Relaxed surfaces of BaY4Si5O17 (P21/m)

Miller indices refer to the conventional cell with roughly a = 5.6 Å, b = 20.0 Å, c = 6.9 Å, beta = 106.7°. A slab's termination, or an adsorbate's site, needn't be the most stable one. Unless it was free, the lattice is the bulk crystal's, which may come from another functional.

A (140) slab (6 Ba, 102 O, 30 Si and 24 Y atoms), relaxed in r2SCAN with the first 72 atoms held:
162
Lattice="6.8812 0 0 -0.5294 29.0315 0 0 0 28.9869" pbc="T T F"
O 4.736 6.776 12.076
O 5.486 16.498 12.147
Y 4.694 4.529 12.194
O 3.898 9.331 12.244
Si 1.242 3.827 12.254
O 5.85 0.135 12.647
O 2.184 7.321 12.625
O 1.357 17.943 12.554
O 0.596 27.04 12.559
Si 4.616 1.164 12.708
Y 1.156 0.379 12.829
O 2.043 24.834 12.82
O 0.603 10.175 12.953
O 3.204 20.314 12.988
Si 2.498 23.229 13.02
Ba 4.6 26.603 12.966
O 4.994 2.626 13.301
Y 0.988 20.094 13.32
O 2.798 11.661 13.364
O 3.342 0.508 13.49
O 5.795 13.582 13.643
O 5.755 20.824 13.57
O 1.224 22.403 13.62
Si 1.082 25.908 13.614
Si 5.109 16.814 13.678
O 1.588 3.884 13.847
O 4.764 18.4 13.847
Y 5.92 23.053 13.795
Y 3.608 13.747 13.899
Si 4.418 19.985 14.016
Si 1.564 10.892 14.08
O 1.422 14.397 14.074
O 3.772 15.976 14.124
O 3.733 23.218 14.051
O 6.715 7.261 14.204
O -0.151 25.139 14.33
O 5.063 5.142 14.393
Y 1.658 16.706 14.374
Ba 4.927 10.197 14.728
Si 0.148 13.571 14.674
O 6.324 16.485 14.706
O 2.043 26.624 14.741
Y 2.02 7.389 14.865
O 0.603 11.966 14.874
Si 5.441 6.604 14.986
O 4.207 7.633 15.047
O 0.991 0.447 15.069
O 2.051 9.76 15.135
O 1.289 18.856 15.14
Si 1.933 3.941 15.44
Y 5.363 3.239 15.5
O 4.041 20.302 15.547
O 5.629 27.469 15.45
O 5.321 0.992 15.618
O 3.148 2.892 15.696
Y 3.106 0.645 15.814
O 3.898 12.614 15.767
O 2.31 5.447 15.864
Si 6.006 28.975 15.874
O 0.597 3.437 16.245
O -0.231 14.059 16.174
O 5.889 23.156 16.179
O 3.733 25.282 16.267
Si 2.498 26.312 16.328
O 0.455 20.95 16.44
Y 5.92 25.526 16.449
O 5.896 6.291 16.573
O 1.616 16.43 16.608
Si 0.91 19.345 16.64
Ba 3.012 22.719 16.586
Y 6.282 16.21 16.94
O 2.877 27.774 16.921
O 3.556 26.025 8.315
O 2.246 1.682 9.044
O 1.374 21.332 9.201
O 3.487 28.655 9.216
O 4.993 23.626 9.382
Ba 6.699 1.041 9.515
Si 3.957 27.065 9.455
Y 2.994 24.237 9.567
O 0.709 24.493 9.686
O 2.551 13.558 9.822
O 4.546 15.563 9.754
O 5.578 20.077 9.933
O 5.548 27.301 9.852
Si 3.016 0.685 9.986
O 0.528 17.343 10.061
Si 0.108 20.918 10.16
Y 5.296 17.616 10.295
Si 6.243 23.777 10.371
Si 3.354 14.776 10.515
O 3.105 18.333 10.523
Y 0.63 26.523 10.487
Y 3.09 20.62 10.633
O 1.475 11.036 10.658
O 3.057 26.405 10.7
O 1.306 28.817 10.732
O -0.14 8.901 10.809
Y 3.424 11.791 11.044
Si 1.797 17.462 11.043
O -0.337 22.304 11.001
O 4.07 1.41 11.125
Ba -0.182 14.236 11.123
O 5.712 11.388 11.185
O 2.307 15.858 11.227
O 1.007 20.085 11.231
Si 0.141 10.443 11.297
O 2.928 22.828 11.481
O 2.652 4.354 11.622
O 4.015 13.847 11.739
O 5.97 24.753 11.665
O 0.774 2.339 11.866
O 0.029 4.908 11.859
Y 0.077 7.235 11.95
Si 3.614 7.853 12.24
O 6.492 9.514 16.486
O 6.444 18.457 17.127
O 1.218 25.726 17.143
O 1.421 7.683 17.195
O 3.428 14.582 17.247
Y 1.778 10.109 17.345
Si 3.708 12.986 17.314
Si 6.397 22.023 17.27
O 0.125 0.052 17.434
Y 4.237 19.243 17.449
O 2.142 19.358 17.647
O 5.062 3.477 17.734
Si 0.039 6.972 17.76
O 4.09 9.666 17.776
O 2.295 12.203 17.811
Si 2.556 15.847 17.775
Si 3.595 2.892 17.94
Si 5.725 9.614 17.915
O 3.355 1.349 17.975
O 3.819 16.909 18.007
O 5.141 21.285 18.025
Ba 3.513 6.508 18.177
Y 0.248 13.115 18.171
O 5.004 12.8 18.254
O 0.554 22.768 18.299
Y 0.391 3.581 18.485
O 2.606 3.953 18.52
O 4.092 23.871 18.541
O 5.955 8.038 18.551
O -0.068 10.633 18.641
O 1.252 15.125 18.62
O 5.667 25.979 18.642
O 0.404 5.768 18.746
Si 0.233 0.169 19.098
Y 3.192 28.323 19.091
O 0.589 1.74 19.392
Si 4.428 25.186 19.426
Y 0.874 25.767 19.445
O 3.141 26.235 19.491
O 0.946 28.209 19.541
O 5.133 28.872 19.707
O 2.481 21.765 19.987
Si 1.036 22.493 19.964
Y 4.575 22.449 20.162
O 1.224 24.036 20.453
O -0.271 21.793 20.583
O 4.896 24.559 20.817

A (140) slab (10 Ba, 170 O, 50 Si and 40 Y atoms), relaxed in r2SCAN with the first 72 atoms held:
270
Lattice="6.8812 0 0 -0.5294 29.0315 0 0 0 36.2268" pbc="T T F"
O 3.148 2.892 15.696
Y 3.106 0.645 15.814
O 3.898 12.614 15.767
O 2.31 5.447 15.864
Si 6.006 28.975 15.874
O 0.597 3.437 16.245
O -0.231 14.059 16.174
O 5.889 23.156 16.179
O 3.733 25.282 16.267
Si 2.498 26.312 16.328
O 0.455 20.95 16.44
Y 5.92 25.526 16.449
O 5.896 6.291 16.573
O 1.616 16.43 16.608
Si 0.91 19.345 16.64
Ba 3.012 22.719 16.586
Y 6.282 16.21 16.94
O 2.877 27.774 16.921
O 1.21 7.777 16.984
O 1.224 25.655 17.11
O 4.167 16.939 17.19
O 6.518 18.519 17.24
Si 6.375 22.024 17.234
O 4.207 9.698 17.263
Si 3.521 12.93 17.298
Y 4.332 19.169 17.415
O 0 0 17.467
Y 2.02 9.863 17.519
O 3.176 14.516 17.467
Si 2.83 16.101 17.636
Si -0.024 7.008 17.7
O -0.166 10.513 17.694
O 2.184 12.092 17.744
O 2.145 19.333 17.671
O 5.128 3.376 17.824
O 3.475 1.258 18.013
Y 0.07 12.822 17.994
O 5.142 21.255 17.95
Ba 3.339 6.313 18.348
Si 5.441 9.687 18.294
O 4.736 12.601 18.326
O 0.455 22.74 18.361
Y 0.432 3.505 18.485
O 5.896 8.082 18.494
Si 3.853 2.72 18.606
O 2.619 3.749 18.667
O 5.755 25.594 18.689
O 0.463 5.876 18.755
O 6.582 14.972 18.76
Si 0.345 0.057 19.06
O 4.041 23.585 19.07
Y 3.246 28.386 19.12
O 2.453 16.418 19.167
O 3.204 26.139 19.238
O 1.031 28.04 19.316
O 2.31 8.73 19.387
Y 0.988 25.792 19.434
O 0.722 1.562 19.484
Si 4.418 25.091 19.494
O 5.063 10.175 19.794
O 4.301 19.272 19.799
O 2.145 21.398 19.887
Si 0.91 22.428 19.948
O 5.36 28.584 19.865
O 5.749 17.066 20.06
Y 4.332 21.642 20.069
O 4.308 2.407 20.193
O 0.028 12.546 20.228
Ba 1.424 18.835 20.206
Si 6.204 15.461 20.26
O 1.289 23.89 20.541
Y 4.694 12.326 20.56
O 3.653 25.887 8.252
O 2.084 1.393 8.941
O 3.44 28.483 9.207
O 1.468 21.339 9.263
O 4.96 23.447 9.393
Y 2.929 24.132 9.37
Si 3.957 26.914 9.436
Ba 6.578 0.888 9.582
O 0.659 24.444 9.607
O 2.85 13.532 9.835
Si 2.907 0.494 9.93
O 4.892 15.513 9.875
O 5.518 27.143 9.918
O 5.739 20.075 9.985
O 0.737 17.376 10.142
Y 5.51 17.655 10.288
Si 0.246 20.91 10.262
Si 6.229 23.729 10.314
O 3.283 18.367 10.425
Si 3.638 14.745 10.553
Y 3.25 20.616 10.602
O 3 26.219 10.622
Y 0.611 26.406 10.669
O 1.537 11.195 10.792
O 1.265 28.625 10.775
O 0.14 8.882 10.915
O 3.903 1.305 11.031
Si 2.061 17.443 11.044
O 5.814 11.364 11.107
Y 3.584 11.743 11.123
Ba 0.105 13.934 11.057
O -0.275 22.309 11.083
O 2.56 15.842 11.17
O 2.908 22.893 11.331
Si 0.244 10.436 11.361
O 1.158 20.149 11.373
O 2.719 4.344 11.612
O 6.006 24.699 11.634
O 0.089 4.809 11.712
O 0.916 2.268 11.824
O 4.238 13.847 11.822
Y 0.384 7.087 11.901
O 4.993 6.779 12.04
Si 1.319 3.79 12.181
Y 4.739 4.526 12.209
O 5.534 17.084 12.302
O 5.788 0.129 12.439
O 4.216 9.388 12.501
Si 4.498 1.1 12.578
O 1.78 17.903 12.596
Si 4.015 7.859 12.745
Y 1.113 0.334 12.837
O 2.464 7.336 12.763
O 1.929 24.902 12.775
O 0.411 27.046 12.785
O 3.526 20.383 12.881
Si 2.623 23.346 12.856
Ba 4.471 26.515 12.96
O 0.55 10.327 13.061
O 4.923 2.562 13.188
O 2.89 11.735 13.33
Y 6.115 23.041 13.448
O 3.318 0.434 13.496
Y 1.321 20.131 13.468
O 1.494 22.461 13.645
O 5.976 13.317 13.704
O 5.988 20.82 13.741
O 3.98 23.527 13.715
Si 1.017 25.878 13.72
O 1.416 3.905 13.848
Si 5.143 17.02 13.837
Y 3.803 13.862 13.958
Si 1.687 10.938 14.081
O 1.53 14.389 14.093
Si 4.563 20.107 14.115
O 0.035 7.1 14.189
O 3.868 16.05 14.18
O 5.155 5.065 14.368
Y 1.712 16.691 14.374
O 4.762 18.505 14.41
O -0.161 25.034 14.399
O 4.382 7.568 14.522
Ba 5.107 10.544 14.713
Si 0.302 13.527 14.732
O 6.385 16.474 14.73
O 2.03 26.617 14.766
Si 5.605 6.504 14.925
Y 2.057 7.427 14.959
O 0.976 0.486 15.078
O 2.169 9.73 15.094
O 0.855 11.975 15.063
O 1.332 18.807 15.183
Si 1.915 3.935 15.407
O 5.643 27.473 15.445
Y 5.389 3.15 15.473
O 3.944 20.567 15.544
O 5.308 0.97 15.61
O 6.489 3.963 20.538
O 2.56 13.038 20.818
O 4.921 14.634 20.848
O -0.356 21.808 20.761
Si 1.806 9.023 20.892
Si 4.762 18.134 20.862
O 2.548 5.687 20.989
O 1.579 10.614 21.041
Y 2.73 15.271 21.047
O 4.857 25.037 21.106
O 5.028 6.571 21.228
Si 5.316 3.143 21.265
O 0.434 8.224 21.253
Si 1.233 12.194 21.251
O 0.548 15.425 21.286
Y 0.379 5.966 21.374
O 3.058 28.57 21.378
Y 5.166 8.873 21.528
O 3.543 17.377 21.606
O 1.534 26.392 21.727
Ba 1.86 2.435 21.814
Si 3.836 5.735 21.957
O 2.918 8.575 22.003
O 5.656 18.983 21.972
Y 5.211 28.784 22.109
O 4.41 4.164 22.168
O 5.942 2.024 22.267
O 4.756 10.975 22.3
O 4.147 21.848 22.261
Si 1.876 27.897 22.274
O 0.559 28.821 22.432
Y 2.019 24.394 22.595
Si 5.227 25.293 22.669
O 0.783 12.42 22.781
O 2.59 19.708 22.913
Y 6.271 21.795 23.026
O 1.648 22.222 22.981
O 5.573 26.806 22.984
O 0.825 4.5 23.062
O 0.541 17.612 23.244
Si 2.945 21.228 23.235
O -0.374 24.3 23.162
O 2.655 15.29 23.347
O 3.566 6.226 23.481
Si 6.17 18.559 23.511
O 3.973 24.739 23.528
O 3.485 1.806 23.627
O 3.874 12.982 23.576
O 5.129 8.731 23.69
O 0.003 6.722 23.822
Si 4.381 11.422 23.828
Ba -0.267 14.98 23.849
Y 2.658 17.609 23.821
O 2.532 27.721 23.803
Y 2.909 8.374 24.175
O -0.32 20.008 24.183
O 3.058 10.576 24.379
Si 3.095 14.141 24.427
O 4.963 17.878 24.364
O 5.349 0.077 24.519
Y 5.666 2.426 24.474
Si 0.522 5.259 24.464
Si 6.179 7.993 24.681
Y 0.887 11.422 24.663
O 3.603 21.482 24.707
O 5.656 11.456 24.794
O 1.553 24.758 24.839
O 1.056 2.042 24.91
O 0.634 8.949 24.93
Si 0.022 24.228 24.893
Si 2.676 1.937 25.032
Si 3.433 28.38 25.047
O 6.064 4.522 25.106
O -0.234 22.668 25.13
O 1.819 13.495 25.233
Ba 0.032 27.733 25.241
O 4.228 14.831 25.376
Y 3.959 5.34 25.468
O 1.762 5.568 25.45
O 1.147 16.283 25.602
O 5.956 25.267 25.635
O 3.662 3.079 25.732
O 5.103 7.3 25.728
Y 3.725 24.976 25.736
O 2.958 0.436 25.772
O 2.605 18.332 25.966
O 3.754 27.17 26.04
Y 0.157 20.749 26.297
Si 3.587 21.598 26.383
Y 4.716 18.227 26.633
Si 1.329 17.533 26.659
O 0.071 18.596 26.684
O 3.889 23.152 26.728
O 4.816 20.591 26.849
O 2.12 21.186 26.901
O 6.191 14.089 27.041
Si 4.713 14.765 27.035
Y 1.408 14.751 27.29
O 4.871 16.338 27.403
O 3.436 14.085 27.733
O 1.589 16.787 28.042

A (13-1) slab (6 Ba, 102 O, 30 Si and 24 Y atoms), relaxed in r2SCAN with the first 61 atoms held:
162
Lattice="7.4973 0 0 -0.4195 24.6072 0 0 0 27.4274" pbc="T T F"
O 5.75 1.801 11.581
Y 1.061 10.557 11.56
O 0.176 12.722 11.648
O 4.184 12.693 11.649
Si 5.754 15.658 11.688
O 2.219 21.712 11.82
Si 6.602 3.159 11.952
O 0.674 6.124 11.991
O 4.682 6.095 11.991
Y 3.798 8.26 12.08
O 6.606 17.016 12.059
Y 1.619 0.592 12.374
O 1.733 17.041 12.364
O 4.728 22.079 12.461
O 0.544 2.714 12.554
Y 5.919 20.175 12.606
O 2.793 10.175 12.897
Si 3.203 22.388 12.932
O 6.808 10.367 12.962
Y 5.878 12.411 13.03
O 5.627 14.698 12.987
O 2.894 23.962 13.05
O 5.75 3.913 13.141
O 3.125 4.212 13.075
Ba 2.707 14.641 13.064
Si 0.358 17.42 13.107
O 6.902 23.97 13.077
Si 4.501 5.034 13.219
O 4.169 18.891 13.199
O 0.154 19.009 13.364
Si 0.984 6.699 13.461
O 2.508 7.24 13.617
O 0 7.961 13.78
O 4.989 8.682 13.942
Si 6.513 9.222 14.099
O 6.924 21.52 14.196
Si 2.997 10.888 14.341
O 1.747 12.008 14.419
O 2.909 21.638 14.36
Ba 4.79 1.28 14.496
Y 1.619 3.511 14.529
O 4.372 11.709 14.485
O 0.176 16.559 14.482
O 4.184 16.566 14.51
Si 6.72 23.109 14.453
O 1.87 1.223 14.573
O 0.69 5.555 14.598
Si 3.875 18.141 14.628
O 4.704 5.746 14.663
O 6.954 13.207 15.006
Y 1.159 20.353 14.954
O 2.35 18.449 15.098
Y 5.878 15.329 15.186
O 5.345 23.488 15.195
Y 3.699 7.662 15.48
O 0.472 23.513 15.501
O 2.815 9.826 15.568
O 6.823 9.798 15.569
Si 0.896 12.763 15.608
O 4.858 18.817 15.74
Si 1.743 0.264 15.872
O 5.343 8.957 8.005
O 1.78 9.313 8.068
Ba 1.281 19.342 8.077
O 2.234 0.003 8.223
O 7.013 0.776 8.171
O 6.22 19.854 8.246
O 3.59 20.665 8.168
Y 1.292 11.358 8.304
Y 6.533 2.752 8.583
O 5.547 6.162 8.562
Si 4.803 7.539 8.675
O 3.238 7.293 8.813
Y 3.107 22.94 8.837
Si 0.988 0.714 8.928
O 0.227 13.078 8.928
O 3.816 13.188 8.907
Si 4.989 20.517 9.038
O 2.719 17.315 9.115
O 1.119 2.375 9.151
O 0.674 7.045 9.237
Si 1.838 8.134 9.163
O 1.373 21.824 9.334
O 4.569 2.472 9.354
Si 5.78 9.711 9.421
Y 3.241 15.354 9.404
O 5.162 22.138 9.376
O 7.277 10.201 9.639
O 4.779 10.844 9.899
O 2.334 11.511 10.13
Si 3.832 12.18 10.153
O 5.354 8.275 10.268
O 4.13 24.477 10.26
O 0.71 0.038 10.422
Si 0.275 13.789 10.378
Ba 2.385 4.118 10.483
Y 6.649 6.227 10.522
O 6.481 14.81 10.499
O 4.774 19.712 10.478
Si 4.423 1.437 10.596
O 6.753 4.023 10.574
O 1.663 14.586 10.604
O 1.435 19.534 10.606
O 2.121 8.71 10.7
Si 1.148 21.113 10.764
Y 5.998 23.311 10.988
Y 3.138 18.278 11.117
O 4.269 16.059 11.186
O -0.334 21.434 11.294
O 3.143 1.852 11.467
O 7.439 3.375 16.027
Y 6.504 5.501 15.979
O 1.964 13.963 16.035
O 3.08 3.235 16.269
O -0.112 19.186 16.298
Y 3.919 22.281 16.478
O 2.77 24.462 16.45
Y 0.982 17.313 16.601
O 1.854 7.417 16.774
O 5.431 7.431 16.84
O 5.841 1.495 16.882
Y 0.881 9.433 16.942
O 0.699 11.775 16.908
Si 5.881 19.374 16.87
Ba 5.177 11.371 17.004
O 4.562 14.202 16.997
O 0.95 1.077 17.082
O 2.209 20.946 17.1
O 5.569 20.945 17.078
Si 7.246 2.241 17.202
O 6.819 15.535 17.175
O 5.089 4.643 17.332
Si 2.922 14.493 17.322
O 2.689 16.051 17.484
Si 3.632 3.935 17.598
O 0.144 5.806 18.004
Si 1.632 6.398 18.046
Y 4.286 0.784 18.118
O 2.712 5.221 18.084
O 5.727 18.348 18.094
Si 5.791 14.777 18.205
O 1.847 18.467 18.167
O 4.59 23.505 18.315
Si 5.573 7.98 18.39
O 6.69 9.168 18.353
Ba 7.061 22.509 18.353
O 2.509 13.509 18.546
Si 2.105 20.081 18.545
O 4.12 8.902 18.576
O 7.216 2.906 18.674
O 6.494 13.357 18.698
Y 3.891 17.707 18.833
O 4.015 3.021 18.892
O 1.875 10.189 18.997
Y 0.889 12.335 18.969
Y 6.057 4.637 19.206
O 4.986 15.657 19.229
O 1.914 7.47 19.314
O 3.524 19.827 19.304
Si 2.735 8.872 19.426
O 0.945 20.8 19.38
O 5.57 6.813 19.479

A (10-2) slab (8 Ba, 136 O, 40 Si and 32 Y atoms), relaxed in r2SCAN with the first 78 atoms held:
216
Lattice="11.2468 0 0 0 19.7935 0 0 0 28.8139" pbc="T T F"
O 2.68 2.541 12.177
O 2.68 7.356 12.177
O 7.34 1.257 12.57
O 7.34 8.64 12.57
Y 6.226 10.666 12.572
O 9.934 13.331 12.641
O 9.934 16.359 12.641
Y 6.226 19.024 12.572
O 3.017 14.845 12.659
O 2.223 0 12.783
Si 3.323 1.204 12.801
Si 3.323 8.692 12.801
O 2.223 9.897 12.783
Si 1.122 11.101 12.765
Si 1.122 18.589 12.765
O 5.759 3.434 12.924
O 1.429 4.948 12.906
O 5.759 6.463 12.924
Y 9.466 0.769 12.993
Y 9.466 9.128 12.993
O 8.352 11.154 12.995
O 8.352 18.537 12.995
O 1.766 12.437 13.388
O 1.766 17.253 13.388
O 11.08 10.573 13.601
Si 8.855 12.584 13.572
O 7.468 13.532 13.57
O 7.468 16.158 13.57
Si 8.855 17.106 13.572
O 11.08 19.117 13.601
O 10.79 2.563 13.705
O 10.79 7.333 13.705
Y 3.846 13.031 13.807
Y 3.846 16.659 13.807
Ba 0.426 14.845 14.011
O 5.299 14.845 14.346
O 3.749 1.45 14.365
Si 2.015 4.948 14.417
O 3.749 8.447 14.365
O 5.187 11.346 14.449
Si 6.921 14.845 14.397
O 5.187 18.344 14.449
O 3.636 4.948 14.468
Ba 8.509 4.948 14.803
Y 5.089 3.134 15.007
Y 5.089 6.762 15.007
O 9.393 12.46 15.109
O 9.393 17.23 15.109
O 9.102 0.677 15.213
Si 0.08 2.688 15.242
O 1.467 3.635 15.244
O 1.467 6.262 15.244
Si 0.08 7.209 15.242
O 9.102 9.22 15.213
O 7.17 2.541 15.426
O 7.17 7.356 15.426
O 0.583 1.257 15.819
O 0.583 8.64 15.819
Y 10.716 10.666 15.821
Y 10.716 19.024 15.821
O 3.177 13.331 15.89
O 7.507 14.845 15.908
O 3.177 16.359 15.89
O 6.713 0 16.031
Si 7.813 1.204 16.049
Si 7.813 8.692 16.049
O 6.713 9.897 16.031
Si 5.612 11.101 16.013
Si 5.612 18.589 16.013
Y 2.709 0.769 16.242
O 10.249 3.434 16.173
O 5.919 4.948 16.155
O 10.249 6.463 16.173
Y 2.709 9.128 16.242
O 1.595 11.154 16.244
O 1.595 18.537 16.244
O 6.256 12.437 16.637
O 6.256 17.253 16.637
O 7.861 4.948 7.503
O 7.098 0.647 8.424
O 7.098 9.249 8.424
Y 7.763 3.093 8.633
Ba 10.961 4.948 8.598
Y 7.763 6.804 8.633
Ba 7.232 14.845 8.707
O 11.237 0.004 8.893
O 9.814 2.395 8.948
O 9.814 7.502 8.948
O 11.237 9.892 8.893
O 0.355 13.317 9.034
O 0.355 16.373 9.034
O 8.403 11.864 9.091
O 8.403 17.826 9.091
Si 7.742 10.415 9.403
Y 1.69 11.156 9.427
Y 1.69 18.534 9.427
Si 7.742 19.275 9.403
O 3.928 11.227 9.513
O 5.648 13.308 9.524
O 5.648 16.382 9.524
O 3.928 18.463 9.513
Si 0.143 14.845 9.583
Y 4.996 0.716 9.728
Si 10.307 1.02 9.718
O 4.079 2.869 9.684
O 4.079 7.028 9.684
Si 10.307 8.876 9.718
Y 4.996 9.181 9.728
O 2.552 0.832 9.826
O 2.552 9.065 9.826
O 1.437 3.391 9.918
O 8.308 4.948 9.913
O 1.437 6.506 9.918
O 9.784 14.845 10.002
Si 2.648 2.382 10.151
Si 2.648 7.515 10.151
O 8.977 0.187 10.274
O 8.977 9.71 10.274
Si 4.498 12.577 10.292
O 3.068 13.483 10.332
O 3.068 16.208 10.332
Si 4.498 17.113 10.292
O 6.593 2.672 10.456
O 6.593 7.225 10.456
O 6.52 10.598 10.458
Y 9.968 12.539 10.506
Y 9.968 17.151 10.506
O 6.52 19.093 10.458
O 0.961 14.845 11.038
Si 2.595 14.845 11.098
O 10.842 1.408 11.22
O 10.842 8.489 11.22
O 0.597 11.408 11.242
O 0.597 18.282 11.242
Ba 4.26 4.948 11.447
Si 8.803 4.948 11.414
O 10.428 4.948 11.353
O 4.611 0.748 11.93
Y 0.489 3.215 11.923
Y 0.489 6.682 11.923
O 4.611 9.149 11.93
O 4.77 12.257 11.886
O 4.77 17.433 11.886
Si 6.895 2.704 12.041
Si 6.895 7.193 12.041
O 8.321 3.625 12.24
O 8.321 6.272 12.24
O 0.614 13.522 16.574
O 0.614 16.168 16.574
Si 2.04 12.601 16.773
Si 2.04 17.09 16.773
O 4.165 2.361 16.928
O 4.165 7.536 16.928
O 4.325 10.644 16.884
Y 8.447 13.112 16.891
Y 8.447 16.579 16.891
O 4.325 19.046 16.884
Si 0.132 14.845 17.4
Ba 4.676 14.845 17.367
O 9.754 14.845 17.461
O 8.338 1.511 17.572
O 8.338 8.385 17.572
O 9.341 11.305 17.594
O 9.341 18.385 17.594
Si 6.34 4.948 17.716
O 7.974 4.948 17.775
Y 10.214 2.642 18.308
Y 10.214 7.255 18.308
O 2.416 0.701 18.356
O 2.416 9.196 18.356
O 2.343 12.569 18.358
O 2.343 17.121 18.358
Si 4.437 2.681 18.522
O 5.867 3.586 18.482
O 5.867 6.311 18.482
Si 4.437 7.216 18.522
O 11.205 10.084 18.54
O 11.205 19.607 18.54
Si 6.288 12.279 18.663
Si 6.288 17.412 18.663
O 10.398 4.948 18.812
O 7.498 13.288 18.896
O 0.628 14.845 18.901
O 7.498 16.402 18.896
O 6.383 10.728 18.988
O 6.383 18.962 18.988
Y 3.94 10.613 19.086
Si 9.875 10.917 19.096
O 4.857 12.766 19.13
O 4.857 16.925 19.13
Si 9.875 18.773 19.096
Y 3.94 19.077 19.086
Si 8.793 4.948 19.231
O 5.008 1.331 19.301
O 3.288 3.411 19.29
O 3.288 6.486 19.29
O 5.008 8.566 19.301
Si 1.194 0.518 19.411
Y 7.246 1.26 19.387
Y 7.246 8.637 19.387
Si 1.194 9.379 19.411
O 0.532 1.967 19.723
O 0.532 7.929 19.723
O 8.58 3.421 19.78
O 8.58 6.476 19.78
O 8.946 9.901 19.92
O 10.368 12.292 19.866
O 10.368 17.399 19.866
O 8.946 19.789 19.92
Ba 1.703 4.948 20.107
Y 1.172 12.99 20.181
Ba 9.221 14.845 20.216
Y 1.172 16.7 20.181
O 1.837 10.544 20.39
O 1.837 19.146 20.39
O 1.075 14.845 21.311

A (13-1) slab (6 Ba, 102 O, 30 Si and 24 Y atoms), relaxed in r2SCAN with the first 60 atoms held:
162
Lattice="7.4973 0 0 -0.4195 24.6072 0 0 0 27.5589" pbc="T T F"
Y 5.919 13.452 11.731
O 3.111 4.696 11.752
O 1.545 15.588 11.82
O 5.034 15.617 11.819
Si 3.115 18.553 11.858
O 0 0 11.991
Si 3.963 6.054 12.123
O 2.043 8.99 12.162
O 5.533 9.019 12.161
O 3.967 19.911 12.23
Y 1.159 11.155 12.251
Y 6.478 3.487 12.545
O 6.591 19.936 12.535
O 2.508 0.367 12.632
O 5.402 5.61 12.725
Y 3.28 23.07 12.776
Si 0.984 0.676 13.103
O 0.154 13.071 13.068
O 4.169 13.262 13.133
O 0.674 2.25 13.22
O 4.682 2.258 13.248
O 0.486 7.108 13.245
Y 3.239 15.306 13.201
Ba 0.068 17.537 13.235
O 2.989 17.593 13.158
O 3.111 6.808 13.312
Si 5.216 20.315 13.278
Si 1.862 7.929 13.39
O 1.53 21.786 13.37
O 5.012 21.904 13.534
Si 5.842 9.594 13.632
O -0.131 10.135 13.788
O 4.858 10.856 13.951
O 2.35 11.577 14.113
Si 3.875 12.118 14.27
O 4.285 24.415 14.367
Si 0.358 13.783 14.511
O 0.27 24.533 14.531
Si 4.501 1.397 14.623
O 6.606 14.903 14.589
O 6.728 4.119 14.743
Ba 2.152 4.175 14.667
Y 6.478 6.406 14.7
O 1.733 14.604 14.656
O 1.545 19.462 14.681
O 5.034 19.454 14.653
O 5.548 8.45 14.768
O 2.065 8.641 14.833
Si 1.236 21.036 14.798
Y 6.017 23.249 15.125
O 4.315 16.102 15.176
O -0.289 21.344 15.269
O 3.125 1.776 15.366
Y 3.239 18.224 15.357
O 5.75 1.801 15.671
Y 1.061 10.557 15.65
O 0.176 12.722 15.739
O 4.184 12.693 15.74
Si 5.754 15.658 15.778
O 2.219 21.712 15.911
O 1.506 22.409 7.881
O 2.675 11.783 8.157
O 6.598 12.15 8.196
O 4.263 3.829 8.341
O 6.971 3.077 8.369
Y 6 14.157 8.463
O 2.367 19.756 8.458
O 4.071 22.844 8.55
Y 3.841 5.864 8.745
O 2.894 8.975 8.746
Si 2.145 10.358 8.833
Si 1.477 21.045 8.782
Si 2.597 23.226 8.911
Y 0.779 1.527 8.983
O 0.575 10.125 8.95
Si 5.712 3.746 9.11
O 5.005 15.938 9.087
O 1.359 16.099 9.138
O 2.586 0.113 9.324
Si 6.682 10.99 9.314
O 0.078 20.397 9.306
O 5.883 5.376 9.378
O 5.516 9.901 9.407
Ba 4.886 20.684 9.379
O 6.836 0.17 9.504
O 1.93 5.389 9.507
Y 0.941 18.166 9.488
Si 3.084 12.546 9.579
O 4.577 13.053 9.793
O 2.072 13.663 10.074
O 2.139 21.976 10.135
O 7.158 14.466 10.215
Si 1.194 15.04 10.341
O 1.973 2.773 10.394
O 2.681 11.11 10.411
Si 5.172 16.67 10.515
O 6.554 17.551 10.546
O 5.483 2.942 10.561
O 3.896 17.781 10.647
Si 1.81 4.363 10.749
Ba 7.219 7.101 10.72
O 4.07 6.944 10.761
Y 3.992 9.157 10.754
O 6.977 11.613 10.82
O 6.291 22.407 10.816
Si 6.048 24.006 10.856
Y 3.778 1.587 11.184
O 1.646 19.022 11.349
O 4.487 24.274 11.309
O 0.483 4.703 11.566
Y 0.417 21.216 11.566
Si 6.558 3.169 16.055
Y 3.79 8.268 16.063
O 6.815 16.937 16.082
O 4.834 6.162 16.183
O 0.45 6.003 16.339
O 4.738 22.072 16.352
O 0.518 2.743 16.617
Y 1.7 0.527 16.719
O 3.04 10.096 16.736
O 6.575 10.211 16.941
Y 5.707 20.188 16.919
O 3.158 4.329 17.021
O 1.908 17.238 17.039
Si 3.282 22.286 17.015
O 5.551 14.756 17.075
O 3.01 23.865 17.176
O 6.978 23.858 17.185
O 5.762 3.92 17.281
Ba 2.393 13.942 17.347
O 4.162 18.467 17.333
Si 4.554 5.079 17.391
O 2.452 7.318 17.445
Y 5.833 12.467 17.448
Si 0.269 17.472 17.38
O 0.054 19.061 17.486
Si 1.001 6.656 17.689
Si 6.372 8.93 17.796
O 1.367 11.509 17.862
O 0.069 7.975 18.107
O 4.954 8.44 18.175
Si 2.775 10.772 18.238
O 3.214 21.238 18.216
Y 1.633 3.598 18.302
Si 3.073 17.684 18.33
O 6.622 21.403 18.395
O 2.344 1.709 18.495
O 3.938 11.884 18.466
Ba 4.877 0.78 18.598
O -0.102 16.584 18.643
Si 6.972 23.015 18.673
Y 1.27 20.616 18.849
O 4.471 5.71 18.864
O 3.686 16.289 18.858
O 1.247 5.782 19.024
O 6.314 13.465 19.223
Y 5.729 15.395 19.175
O 0.995 22.791 19.185
O 2.731 9.555 19.342
O 2.29 18.662 19.296
Y 3.292 7.505 19.386
O 5.911 23.785 19.579
